Relaxed structures from a DFT study of Zr on Si's site at the coherent twin boundary on (111) in Si (Fd-3m)

They can include metastable forms, forms that only their symmetry keeps from distorting, and reference structures, such as a clean host or a free molecule. Many lattices were held, and may come from another functional. Learned potentials proposed many of the starting structures, and made any amorphous part.

A periodic cell with the fault and a point defect at one site (287 Si and 1 Zr atoms), relaxed in r2SCAN:
288
Lattice="11.54 -6.6626 0 0 13.3252 0 0 0 37.7229" pbc="T T T"
Si 5.759 -3.325 2.314
Si 9.616 -3.331 2.325
Si 0.001 -0.001 2.335
Si 3.849 0 2.326
Si 7.694 -0.001 2.331
Si 1.926 3.331 2.326
Si 5.783 3.337 2.314
Si 9.618 3.329 2.326
Si 0.001 6.648 2.314
Si 3.848 6.662 2.331
Si 7.693 6.663 2.326
Si 1.924 9.992 2.326
Si 7.68 -4.434 3.086
Si 1.927 -1.112 3.115
Si 5.77 -1.11 3.114
Si 9.618 -1.113 3.114
Si 0.001 2.223 3.114
Si 3.863 2.229 3.086
Si 7.696 2.221 3.114
Si 1.925 5.55 3.114
Si 5.773 5.553 3.114
Si 9.615 5.55 3.114
Si 0.001 8.866 3.087
Si 3.846 8.883 3.114
Si 7.673 -4.431 5.431
Si 3.869 2.232 5.431
Si 0.001 8.858 5.432
Si 1.93 -1.115 5.47
Si 5.771 -1.111 5.471
Si 9.617 -1.112 5.471
Si 0.001 2.227 5.47
Si 7.695 2.219 5.471
Si 9.612 5.548 5.47
Si 1.925 5.551 5.471
Si 5.771 5.552 5.471
Si 3.847 8.882 5.471
Si 9.59 -5.537 6.204
Si 1.953 1.126 6.204
Si 0.001 11.071 6.204
Si 3.851 -2.224 6.26
Si 7.693 -2.221 6.255
Si 5.772 1.11 6.256
Si 9.618 1.108 6.256
Si 0.001 4.445 6.26
Si 3.849 4.441 6.256
Si 7.691 4.439 6.26
Si 1.924 7.771 6.255
Si 5.77 7.773 6.256
Si 9.426 -5.443 8.529
Si 2.117 1.221 8.529
Si 0.001 10.882 8.529
Si 3.85 -2.224 8.615
Si 7.675 -2.198 8.613
Si 5.801 1.114 8.613
Si 9.608 1.081 8.613
Si 0.001 4.443 8.615
Si 7.692 4.439 8.615
Si 3.867 4.464 8.613
Si 1.935 7.743 8.613
Si 5.742 7.778 8.613
Si 5.772 -3.332 9.406
Si 9.592 -3.288 9.409
Zr 0.002 0 9.443
Si 3.899 -0.002 9.409
Si 7.695 -0.001 9.41
Si 5.77 3.33 9.406
Si 9.591 3.286 9.41
Si 1.95 3.375 9.41
Si 0.002 6.662 9.406
Si 3.848 6.662 9.41
Si 7.644 6.661 9.409
Si 1.951 9.948 9.409
Si 5.772 -3.333 11.782
Si 9.613 -3.331 11.786
Si 3.852 0.002 11.786
Si 7.695 -0.001 11.785
Si 1.93 3.332 11.786
Si 5.771 3.33 11.782
Si 9.619 3.325 11.786
Si 0.001 6.662 11.782
Si 3.848 6.661 11.785
Si 7.691 6.665 11.786
Si 1.924 9.987 11.786
Si 0.001 -0.001 12.034
Si 9.583 -5.533 12.622
Si 3.849 -2.223 12.569
Si 7.692 -2.221 12.577
Si 1.959 1.129 12.623
Si 5.774 1.111 12.576
Si 9.618 1.106 12.577
Si 0.001 4.441 12.569
Si 3.851 4.442 12.576
Si 7.694 4.44 12.569
Si 1.924 7.769 12.577
Si 5.769 7.773 12.576
Si 0.001 11.062 12.622
Si 3.848 -2.221 14.925
Si 7.692 -2.221 14.932
Si 5.774 1.112 14.932
Si 9.619 1.106 14.932
Si 0.002 4.44 14.925
Si 3.851 4.442 14.932
Si 7.696 4.441 14.925
Si 1.924 7.769 14.932
Si 5.769 7.775 14.932
Si 9.593 -5.539 14.965
Si 1.95 1.124 14.965
Si 0.002 11.075 14.965
Si 7.677 -4.433 15.741
Si 1.926 -1.112 15.715
Si 5.769 -1.11 15.713
Si 9.617 -1.114 15.713
Si 0.001 2.221 15.715
Si 3.866 2.23 15.741
Si 7.697 2.221 15.713
Si 1.925 5.549 15.713
Si 5.773 5.553 15.713
Si 9.617 5.55 15.715
Si 0.001 8.862 15.741
Si 3.845 8.883 15.713
Si 7.685 -4.437 18.088
Si 1.926 -1.112 18.07
Si 5.77 -1.11 18.069
Si 9.618 -1.113 18.069
Si 0.001 2.222 18.07
Si 3.858 2.226 18.088
Si 7.696 2.221 18.069
Si 1.924 5.55 18.069
Si 5.773 5.552 18.069
Si 9.617 5.551 18.07
Si 0.001 8.871 18.088
Si 3.847 8.884 18.069
Si 5.763 -3.328 18.864
Si 9.617 -3.332 18.856
Si 0.001 -0.001 18.851
Si 3.849 0 18.856
Si 7.694 -0.001 18.851
Si 1.925 3.331 18.856
Si 5.779 3.335 18.864
Si 9.618 3.33 18.856
Si 0.001 6.653 18.864
Si 3.848 6.662 18.851
Si 7.694 6.662 18.856
Si 1.925 9.992 18.856
Si 5.767 -3.329 21.215
Si 9.618 -3.331 21.21
Si 0.001 0 21.206
Si 3.848 -0.001 21.21
Si 7.694 0 21.206
Si 1.924 3.331 21.21
Si 5.775 3.333 21.215
Si 9.617 3.331 21.21
Si 0.001 6.658 21.215
Si 3.848 6.662 21.206
Si 7.694 6.662 21.21
Si 1.925 9.993 21.21
Si 9.618 -5.553 21.991
Si 3.845 -2.22 21.997
Si 7.694 -2.221 21.992
Si 1.924 1.11 21.991
Si 5.772 1.11 21.992
Si 9.617 1.109 21.992
Si 0.001 4.439 21.997
Si 3.848 4.442 21.992
Si 7.696 4.443 21.997
Si 1.924 7.772 21.992
Si 5.77 7.773 21.992
Si 0.001 11.104 21.991
Si 9.618 -5.553 24.345
Si 3.847 -2.22 24.349
Si 7.694 -2.221 24.345
Si 1.924 1.11 24.345
Si 5.772 1.11 24.345
Si 9.617 1.11 24.346
Si 0.001 4.44 24.349
Si 3.848 4.442 24.345
Si 7.696 4.442 24.349
Si 1.925 7.773 24.346
Si 5.771 7.773 24.346
Si 0.001 11.104 24.345
Si 7.694 -4.442 25.127
Si 1.923 -1.11 25.129
Si 5.771 -1.111 25.129
Si 9.617 -1.111 25.129
Si 0.001 2.219 25.129
Si 3.848 2.221 25.127
Si 7.694 2.22 25.129
Si 1.924 5.552 25.129
Si 5.771 5.552 25.129
Si 9.619 5.552 25.129
Si 0.001 8.883 25.127
Si 3.848 8.883 25.129
Si 7.695 -4.442 27.479
Si 1.924 -1.11 27.48
Si 5.772 -1.11 27.48
Si 9.618 -1.11 27.48
Si 0.001 2.22 27.48
Si 3.848 2.221 27.479
Si 7.695 2.221 27.48
Si 1.925 5.552 27.48
Si 5.771 5.552 27.48
Si 9.618 5.552 27.48
Si 0.001 8.883 27.479
Si 3.848 8.883 27.48
Si 5.771 -3.332 28.266
Si 9.618 -3.332 28.266
Si 0.001 0 28.266
Si 3.848 0 28.266
Si 7.695 0 28.266
Si 1.925 3.331 28.266
Si 5.771 3.331 28.266
Si 9.618 3.331 28.266
Si 0.001 6.663 28.266
Si 3.848 6.662 28.266
Si 7.695 6.663 28.266
Si 1.924 9.994 28.266
Si 5.771 -3.331 30.639
Si 9.618 -3.331 30.638
Si 0.001 0 30.637
Si 3.848 0 30.638
Si 7.694 0 30.638
Si 1.924 3.331 30.638
Si 5.771 3.331 30.638
Si 9.618 3.331 30.638
Si 0.001 6.663 30.638
Si 3.848 6.663 30.638
Si 7.694 6.663 30.638
Si 1.924 9.994 30.638
Si 7.695 -4.442 31.426
Si 1.924 -1.11 31.423
Si 5.771 -1.11 31.424
Si 9.618 -1.11 31.424
Si 0.001 2.22 31.423
Si 3.848 2.221 31.425
Si 7.695 2.221 31.424
Si 1.925 5.552 31.424
Si 5.771 5.552 31.424
Si 9.619 5.553 31.423
Si 0.001 8.884 31.425
Si 3.848 8.883 31.424
Si 7.695 -4.442 33.778
Si 1.923 -1.11 33.774
Si 5.771 -1.111 33.775
Si 9.617 -1.111 33.775
Si 0.001 2.219 33.774
Si 3.848 2.22 33.777
Si 7.694 2.22 33.775
Si 1.925 5.552 33.775
Si 5.771 5.552 33.775
Si 9.619 5.553 33.774
Si 0.001 8.883 33.777
Si 3.848 8.883 33.775
Si 9.618 -5.553 34.56
Si 3.846 -2.22 34.553
Si 7.694 -2.221 34.559
Si 1.924 1.11 34.56
Si 5.772 1.11 34.559
Si 9.617 1.11 34.559
Si 0.001 4.439 34.553
Si 3.848 4.442 34.559
Si 7.696 4.443 34.553
Si 1.925 7.772 34.559
Si 5.771 7.773 34.559
Si 0.001 11.105 34.56
Si 9.618 -5.553 36.915
Si 3.844 -2.219 36.905
Si 7.694 -2.221 36.912
Si 1.924 1.11 36.914
Si 5.772 1.11 36.912
Si 9.617 1.109 36.912
Si 0.001 4.437 36.904
Si 3.848 4.442 36.912
Si 7.698 4.443 36.904
Si 1.925 7.771 36.912
Si 5.77 7.773 36.912
Si 0.001 11.104 36.914
Si 5.765 -3.328 37.687
Si 9.618 -3.331 37.694
Si 0.001 0 37.702
Si 3.848 -0.001 37.695
Si 7.695 0 37.699
Si 1.924 3.332 37.695
Si 5.777 3.334 37.687
Si 9.617 3.331 37.695
Si 0.001 6.655 37.687
Si 3.848 6.662 37.699
Si 7.694 6.661 37.695
Si 1.925 9.993 37.695

A periodic cell with the fault and a point defect at one site (287 Si and 1 Zr atoms), relaxed in r2SCAN:
288
Lattice="11.54 -6.6626 0 0 13.3252 0 0 0 37.7229" pbc="T T T"
Si 9.563 -3.33 2.295
Si 3.822 -0.024 2.329
Si 7.667 -0.011 2.335
Si 11.514 -0.016 2.334
Si 1.89 3.322 2.329
Si 5.741 3.314 2.333
Si 9.587 3.315 2.343
Si 3.824 6.645 2.335
Si 7.665 6.645 2.342
Si 11.511 6.646 2.327
Si 1.897 9.946 2.295
Si 5.743 9.979 2.334
Si 11.478 -4.435 3.058
Si 5.748 -1.125 3.121
Si 9.589 -1.123 3.117
Si 3.814 2.202 3.108
Si 7.66 2.206 3.13
Si 11.514 2.203 3.119
Si 1.9 5.54 3.121
Si 5.74 5.53 3.13
Si 9.591 5.537 3.125
Si 3.822 8.865 3.117
Si 7.665 8.87 3.119
Si 1.898 12.157 3.058
Si 11.439 -4.414 5.391
Si 1.897 12.113 5.391
Si 5.751 -1.128 5.479
Si 9.59 -1.119 5.476
Si 3.783 2.184 5.463
Si 7.652 2.211 5.49
Si 11.511 2.205 5.476
Si 1.899 5.545 5.479
Si 5.741 5.521 5.49
Si 9.601 5.543 5.48
Si 3.826 8.865 5.476
Si 7.665 8.866 5.476
Si 1.759 1.015 5.999
Si 7.676 -2.237 6.268
Si 11.519 -2.222 6.259
Si 5.722 1.086 6.284
Si 9.586 1.103 6.264
Si 3.802 4.412 6.284
Si 7.676 4.432 6.271
Si 11.519 4.42 6.269
Si 5.748 7.749 6.264
Si 1.901 7.766 6.268
Si 9.587 7.766 6.269
Si 3.835 11.087 6.259
Zr 2.645 1.527 8.329
Si 9.737 -5.564 8.621
Si 7.699 -2.215 8.623
Si 11.468 -2.138 8.614
Si 9.626 1.182 8.617
Si 7.691 4.44 8.624
Si 5.836 7.745 8.617
Si 1.931 7.775 8.623
Si 3.883 11.001 8.614
Si 0.05 11.215 8.622
Si 5.775 1.074 8.657
Si 3.817 4.464 8.657
Si 0.308 0.178 9.279
Si 9.614 -3.336 9.408
Si 7.734 0.016 9.416
Si 11.518 0.058 9.409
Si 5.752 3.321 9.429
Si 9.652 3.403 9.398
Si 3.881 6.689 9.416
Si 7.773 6.658 9.398
Si 5.809 9.946 9.409
Si 1.918 9.994 9.408
Si 4.01 -0.228 9.591
Si 1.806 3.584 9.591
Si 0.063 0.037 11.676
Si 5.792 -3.325 11.786
Si 9.635 -3.323 11.784
Si 7.723 0.015 11.791
Si 5.781 3.338 11.805
Si 9.644 3.359 11.774
Si 0.016 6.679 11.786
Si 3.874 6.681 11.791
Si 7.731 6.673 11.774
Si 1.94 10.006 11.784
Si 3.899 -0.012 11.901
Si 1.939 3.383 11.901
Si 9.673 -5.553 12.541
Si 0.027 11.154 12.541
Si 7.715 -2.21 12.573
Si 11.531 -2.191 12.616
Si 1.945 1.123 12.587
Si 5.817 1.124 12.615
Si 9.642 1.137 12.571
Si 3.882 4.476 12.615
Si 7.716 4.455 12.569
Si 1.943 7.786 12.573
Si 5.806 7.782 12.571
Si 3.868 11.083 12.615
Si 9.649 -5.545 14.903
Si 7.712 -2.209 14.928
Si 1.946 1.124 14.939
Si 9.638 1.129 14.928
Si 7.714 4.454 14.927
Si 1.943 7.783 14.928
Si 5.796 7.783 14.928
Si 0.022 11.129 14.903
Si 3.864 -2.228 14.959
Si 5.802 1.125 14.959
Si 0.002 4.461 14.959
Si 3.875 4.463 14.959
Si 7.724 -4.434 15.7
Si 1.94 -1.1 15.717
Si 5.789 -1.105 15.721
Si 9.623 -1.088 15.727
Si 0.017 2.231 15.717
Si 3.869 2.234 15.722
Si 7.722 2.239 15.727
Si 1.937 5.566 15.721
Si 5.8 5.569 15.727
Si 9.639 5.566 15.704
Si 0.022 8.907 15.7
Si 3.869 8.878 15.727
Si 7.713 -4.434 18.059
Si 1.936 -1.103 18.07
Si 5.785 -1.104 18.074
Si 9.625 -1.096 18.078
Si 0.012 2.229 18.07
Si 3.863 2.231 18.075
Si 7.713 2.233 18.079
Si 1.936 5.563 18.074
Si 5.79 5.564 18.078
Si 9.633 5.562 18.062
Si 0.016 8.898 18.059
Si 3.863 8.884 18.078
Si 5.788 -3.327 18.851
Si 9.629 -3.321 18.853
Si 0.013 0.008 18.853
Si 3.859 0.007 18.853
Si 7.703 0.012 18.861
Si 1.936 3.34 18.853
Si 5.786 3.341 18.857
Si 9.636 3.344 18.854
Si 0.012 6.677 18.851
Si 3.861 6.666 18.861
Si 7.713 6.674 18.854
Si 1.938 10.001 18.852
Si 5.78 -3.328 21.206
Si 9.624 -3.325 21.207
Si 0.008 0.005 21.208
Si 3.854 0.005 21.207
Si 7.7 0.007 21.213
Si 1.931 3.337 21.207
Si 5.779 3.337 21.21
Si 9.628 3.338 21.208
Si 0.007 6.671 21.206
Si 3.855 6.666 21.213
Si 7.704 6.669 21.208
Si 1.932 9.998 21.207
Si 9.625 -5.546 21.993
Si 3.855 -2.217 21.989
Si 7.7 -2.216 21.992
Si 1.93 1.115 21.991
Si 5.775 1.116 21.994
Si 9.624 1.117 21.992
Si 0.007 4.448 21.989
Si 3.854 4.445 21.994
Si 7.703 4.448 21.991
Si 1.93 7.778 21.992
Si 5.779 7.777 21.992
Si 0.009 11.11 21.993
Si 9.619 -5.55 24.346
Si 3.849 -2.22 24.343
Si 7.695 -2.22 24.346
Si 1.925 1.112 24.345
Si 5.771 1.112 24.347
Si 9.619 1.113 24.346
Si 0.002 4.444 24.343
Si 3.848 4.442 24.347
Si 7.696 4.444 24.345
Si 1.925 7.774 24.346
Si 5.773 7.774 24.346
Si 0.003 11.106 24.346
Si 7.695 -4.441 25.129
Si 1.925 -1.11 25.127
Si 5.771 -1.11 25.128
Si 9.618 -1.109 25.127
Si 0.001 2.223 25.127
Si 3.847 2.221 25.129
Si 7.694 2.222 25.128
Si 1.924 5.553 25.128
Si 5.771 5.553 25.128
Si 9.618 5.554 25.128
Si 0.001 8.885 25.129
Si 3.848 8.884 25.127
Si 11.535 -4.444 27.479
Si 5.765 -1.113 27.48
Si 9.612 -1.113 27.479
Si 3.842 2.219 27.48
Si 7.689 2.219 27.48
Si 11.536 2.219 27.48
Si 1.919 5.55 27.48
Si 5.766 5.55 27.48
Si 9.613 5.55 27.48
Si 3.842 8.881 27.479
Si 7.689 8.881 27.48
Si 1.919 12.212 27.479
Si 9.612 -3.334 28.267
Si 3.841 -0.003 28.266
Si 7.688 -0.002 28.266
Si 11.535 -0.003 28.266
Si 1.918 3.328 28.266
Si 5.765 3.328 28.267
Si 9.612 3.329 28.266
Si 3.842 6.659 28.266
Si 7.688 6.66 28.266
Si 11.535 6.66 28.266
Si 1.918 9.991 28.267
Si 5.765 9.991 28.266
Si 9.605 -3.338 30.64
Si 3.833 -0.006 30.638
Si 7.682 -0.006 30.638
Si 11.528 -0.007 30.638
Si 1.911 3.323 30.638
Si 5.759 3.325 30.64
Si 9.605 3.325 30.639
Si 3.836 6.655 30.638
Si 7.682 6.656 30.639
Si 11.528 6.656 30.639
Si 1.912 9.987 30.64
Si 5.758 9.987 30.638
Si 11.527 -4.449 31.427
Si 5.756 -1.116 31.421
Si 9.605 -1.117 31.426
Si 3.834 2.214 31.426
Si 7.682 2.214 31.426
Si 11.528 2.213 31.425
Si 1.912 5.543 31.421
Si 5.759 5.545 31.426
Si 9.604 5.545 31.425
Si 3.835 8.876 31.426
Si 7.681 8.876 31.425
Si 1.911 12.208 31.427
Si 11.522 -4.453 33.78
Si 5.749 -1.118 33.771
Si 9.599 -1.119 33.778
Si 3.829 2.211 33.778
Si 7.677 2.211 33.779
Si 11.523 2.209 33.777
Si 1.906 5.538 33.771
Si 5.754 5.542 33.779
Si 9.598 5.541 33.777
Si 3.83 8.872 33.778
Si 7.675 8.874 33.777
Si 1.905 12.204 33.78
Si 7.67 -2.227 34.551
Si 11.523 -2.231 34.559
Si 1.905 1.1 34.563
Si 5.753 1.1 34.559
Si 9.599 1.1 34.563
Si 3.829 4.431 34.559
Si 7.676 4.431 34.564
Si 11.52 4.43 34.561
Si 1.906 7.755 34.551
Si 5.753 7.763 34.563
Si 9.596 7.761 34.561
Si 3.829 11.094 34.559
Si 7.66 -2.226 36.901
Si 11.516 -2.234 36.913
Si 1.9 1.097 36.918
Si 5.749 1.098 36.913
Si 9.595 1.098 36.918
Si 3.826 4.429 36.913
Si 7.671 4.429 36.919
Si 11.514 4.425 36.915
Si 1.902 7.746 36.901
Si 5.748 7.76 36.918
Si 9.59 7.759 36.915
Si 3.824 11.09 36.913
Si 9.579 -3.337 37.674
Si 3.826 -0.013 37.697
Si 7.67 -0.011 37.701
Si 11.518 -0.015 37.701
Si 1.902 3.32 37.697
Si 5.746 3.317 37.699
Si 9.592 3.317 37.708
Si 3.826 6.648 37.701
Si 7.668 6.648 37.708
Si 11.514 6.648 37.697
Si 1.9 9.963 37.674
Si 5.746 9.982 37.701

A periodic cell with the fault and a point defect at one site (287 Si and 1 Zr atoms), relaxed in r2SCAN:
288
Lattice="11.54 -6.6626 0 0 13.3252 0 0 0 37.7229" pbc="T T T"
Si 9.625 -3.336 0.008
Si 0.002 0.004 0.005
Si 3.84 0.004 0.006
Si 1.921 3.328 0.005
Si 5.757 3.326 0.008
Si 1.921 10.007 0.008
Si 5.767 -3.328 2.338
Si 7.688 0 2.338
Si 9.616 3.335 2.338
Si 0 6.661 2.338
Si 3.843 6.661 2.338
Si 7.694 6.662 2.338
Si 9.637 -3.344 2.371
Si 0.008 0.007 2.367
Si 3.834 0.007 2.367
Si 1.921 3.32 2.367
Si 5.746 3.319 2.371
Si 1.921 10.02 2.371
Si 7.691 -4.439 3.116
Si 5.765 -1.108 3.126
Si 9.613 -1.11 3.116
Si 7.692 2.223 3.116
Si 1.922 5.549 3.126
Si 5.77 5.552 3.116
Si 9.618 5.555 3.126
Si 0 8.883 3.116
Si 3.844 8.883 3.116
Si 1.921 -1.086 3.202
Si 0.018 2.21 3.202
Si 3.824 2.21 3.202
Si 7.69 -4.441 5.466
Si 5.769 -1.111 5.481
Si 9.614 -1.109 5.465
Si 7.694 2.222 5.466
Si 11.539 2.219 5.466
Si 1.922 5.553 5.481
Si 5.77 5.553 5.466
Si 9.615 5.552 5.481
Si 3.846 8.882 5.466
Si 1.922 -1.02 5.582
Si 0.077 2.176 5.582
Si 3.767 2.176 5.582
Si 9.616 -5.544 6.243
Si 11.532 -2.225 6.243
Si 5.769 1.119 6.243
Si 3.853 4.438 6.243
Si 0.006 11.101 6.243
Si 3.839 11.101 6.243
Si 7.694 -2.222 6.252
Si 9.616 1.111 6.25
Si 7.69 4.441 6.252
Si 1.923 7.776 6.252
Si 5.769 7.773 6.251
Si 1.922 1.111 6.69
Si 7.694 -2.222 8.605
Si 11.468 -2.131 8.585
Si 5.882 1.128 8.585
Si 9.616 1.11 8.6
Si 11.498 4.335 8.585
Si 7.693 4.442 8.605
Si 3.918 4.53 8.585
Si 1.923 7.774 8.605
Si 5.769 7.773 8.6
Si 9.504 7.79 8.585
Si 3.888 10.998 8.585
Si 4.123 -0.16 9.347
Si 1.923 3.651 9.346
Si 11.26 6.501 9.349
Si 9.611 -3.328 9.4
Si 7.746 -0.014 9.403
Si 11.524 0.053 9.403
Si 5.776 3.335 9.4
Si 9.578 3.292 9.403
Si 7.64 6.649 9.403
Si 3.861 6.715 9.403
Si 1.924 9.988 9.401
Si 5.808 9.954 9.403
Zr 1.922 1.11 9.634
Si 3.908 -0.036 11.708
Si 1.923 3.402 11.708
Si 11.478 6.627 11.71
Si 9.607 -3.326 11.768
Si 7.7 0.001 11.77
Si 11.536 0.005 11.771
Si 5.779 3.336 11.768
Si 9.614 3.325 11.77
Si 3.851 6.668 11.77
Si 7.687 6.663 11.77
Si 1.923 9.983 11.769
Si 5.773 9.987 11.77
Si 1.923 1.11 12.468
Si 9.609 -5.543 12.554
Si 7.687 -2.218 12.563
Si 11.529 -2.22 12.553
Si 5.777 1.119 12.553
Si 9.617 1.11 12.569
Si 3.858 4.443 12.553
Si 7.699 4.445 12.563
Si 1.923 7.766 12.563
Si 5.77 7.773 12.569
Si 0.004 11.093 12.554
Si 3.842 11.093 12.553
Si 3.85 -2.223 14.906
Si 7.694 -2.221 14.915
Si 1.924 1.11 14.859
Si 5.774 1.109 14.906
Si 9.617 1.11 14.919
Si 0 4.445 14.906
Si 3.848 4.445 14.906
Si 7.693 4.441 14.915
Si 11.537 4.439 14.906
Si 1.923 7.773 14.915
Si 5.77 7.773 14.919
Si 9.613 7.772 14.906
Si 7.693 -4.442 15.7
Si 1.923 -1.109 15.673
Si 5.77 -1.11 15.695
Si 9.616 -1.111 15.699
Si 0.001 2.22 15.673
Si 3.845 2.22 15.673
Si 7.693 2.221 15.7
Si 1.924 5.552 15.695
Si 5.77 5.552 15.699
Si 9.617 5.552 15.695
Si 0 8.883 15.7
Si 3.846 8.883 15.7
Si 1.923 -1.102 18.037
Si 0.007 2.217 18.037
Si 3.839 2.217 18.037
Si 7.694 -4.442 18.054
Si 5.77 -1.11 18.051
Si 9.618 -1.111 18.054
Si 7.692 2.221 18.054
Si 1.923 5.552 18.051
Si 5.769 5.552 18.054
Si 9.617 5.553 18.051
Si 0 8.885 18.054
Si 3.847 8.885 18.054
Si 5.771 -3.33 18.839
Si 9.622 -3.334 18.831
Si 0 0.001 18.834
Si 3.845 0.001 18.834
Si 7.693 -0.001 18.839
Si 1.923 3.331 18.834
Si 5.764 3.328 18.831
Si 9.616 3.332 18.839
Si 0.001 6.663 18.839
Si 3.845 6.663 18.839
Si 7.693 6.662 18.839
Si 1.923 10.001 18.831
Si 5.77 -3.33 21.195
Si 9.62 -3.332 21.19
Si 0 0.002 21.192
Si 3.845 0.002 21.192
Si 7.692 0 21.195
Si 1.923 3.331 21.192
Si 5.765 3.33 21.19
Si 9.615 3.333 21.195
Si 0 6.664 21.195
Si 3.845 6.664 21.195
Si 7.693 6.663 21.195
Si 1.923 10 21.19
Si 9.617 -5.552 21.98
Si 3.846 -2.219 21.98
Si 7.695 -2.221 21.978
Si 1.922 1.111 21.98
Si 5.768 1.111 21.98
Si 9.616 1.111 21.981
Si 0 4.442 21.98
Si 3.845 4.442 21.98
Si 7.69 4.441 21.978
Si 1.922 7.777 21.978
Si 5.769 7.774 21.981
Si -0.001 11.106 21.98
Si 9.616 -5.551 24.337
Si 3.845 -2.219 24.337
Si 7.694 -2.22 24.336
Si 1.922 1.112 24.337
Si 5.768 1.112 24.337
Si 9.615 1.112 24.337
Si -0.001 4.443 24.337
Si 3.845 4.443 24.337
Si 7.69 4.443 24.336
Si 11.539 4.444 24.337
Si 1.922 7.777 24.336
Si 5.769 7.775 24.337
Si 7.692 -4.441 25.123
Si 11.539 -4.44 25.123
Si 1.922 -1.109 25.123
Si 5.769 -1.109 25.121
Si 9.616 -1.109 25.123
Si 3.845 2.222 25.123
Si 7.691 2.222 25.123
Si 11.538 2.223 25.123
Si 1.922 5.555 25.122
Si 5.768 5.554 25.123
Si 9.614 5.553 25.122
Si 3.845 8.886 25.123
Si 7.691 -4.44 27.478
Si 11.538 -4.44 27.478
Si 1.921 -1.108 27.478
Si 5.769 -1.109 27.477
Si 9.615 -1.108 27.478
Si 3.845 2.223 27.478
Si 7.691 2.223 27.478
Si 11.538 2.223 27.478
Si 1.921 5.555 27.477
Si 5.768 5.554 27.478
Si 9.614 5.554 27.477
Si 3.845 8.886 27.478
Si 11.537 -6.661 28.267
Si 5.768 -3.329 28.268
Si 9.615 -3.329 28.267
Si 3.845 0.002 28.267
Si 7.691 0.002 28.268
Si 11.538 0.002 28.268
Si 1.921 3.334 28.267
Si 5.768 3.333 28.267
Si 9.614 3.334 28.268
Si 3.844 6.665 28.268
Si 7.691 6.664 28.268
Si 1.921 9.996 28.267
Si 11.536 -6.661 30.644
Si 5.768 -3.329 30.644
Si 9.614 -3.329 30.642
Si 3.845 0.002 30.643
Si 7.691 0.002 30.644
Si 11.537 0.003 30.644
Si 1.921 3.335 30.643
Si 5.767 3.333 30.643
Si 9.613 3.333 30.644
Si 3.843 6.665 30.644
Si 7.69 6.664 30.644
Si 1.921 9.997 30.642
Si 7.692 -4.44 31.433
Si 11.538 -4.44 31.431
Si 1.921 -1.108 31.432
Si 5.768 -1.109 31.435
Si 9.615 -1.109 31.433
Si 3.843 2.223 31.432
Si 7.69 2.223 31.433
Si 11.538 2.224 31.433
Si 1.921 5.556 31.435
Si 5.767 5.554 31.433
Si 9.613 5.554 31.435
Si 3.844 8.887 31.433
Si 7.692 -4.441 33.788
Si 11.538 -4.441 33.786
Si 1.92 -1.107 33.786
Si 5.769 -1.11 33.792
Si 9.616 -1.11 33.788
Si 3.842 2.222 33.786
Si 7.688 2.221 33.788
Si 11.537 2.225 33.788
Si 1.92 5.556 33.792
Si 5.765 5.553 33.788
Si 9.611 5.553 33.792
Si 3.844 8.888 33.788
Si 9.616 -5.551 34.575
Si 3.843 -2.217 34.575
Si 7.695 -2.222 34.577
Si 11.539 -2.221 34.575
Si 1.92 1.112 34.574
Si 5.764 1.112 34.575
Si 9.614 1.112 34.57
Si 3.842 4.442 34.575
Si 7.686 4.441 34.577
Si 11.538 4.446 34.575
Si 1.92 7.78 34.577
Si 5.767 7.775 34.57
Si 9.619 -5.552 36.932
Si 3.842 -2.214 36.932
Si 7.699 -2.225 36.935
Si 1.92 1.112 36.932
Si 5.762 1.11 36.932
Si 9.614 1.112 36.925
Si 0.001 4.439 36.932
Si 3.84 4.439 36.932
Si 7.682 4.438 36.935
Si 11.539 4.448 36.932
Si 1.92 7.784 36.935
Si 5.767 7.774 36.925
Si 5.767 -3.329 37.708
Si 7.689 0.001 37.708
Si 11.539 0 37.708
Si 9.614 3.334 37.708
Si 3.843 6.663 37.708
Si 7.692 6.663 37.708
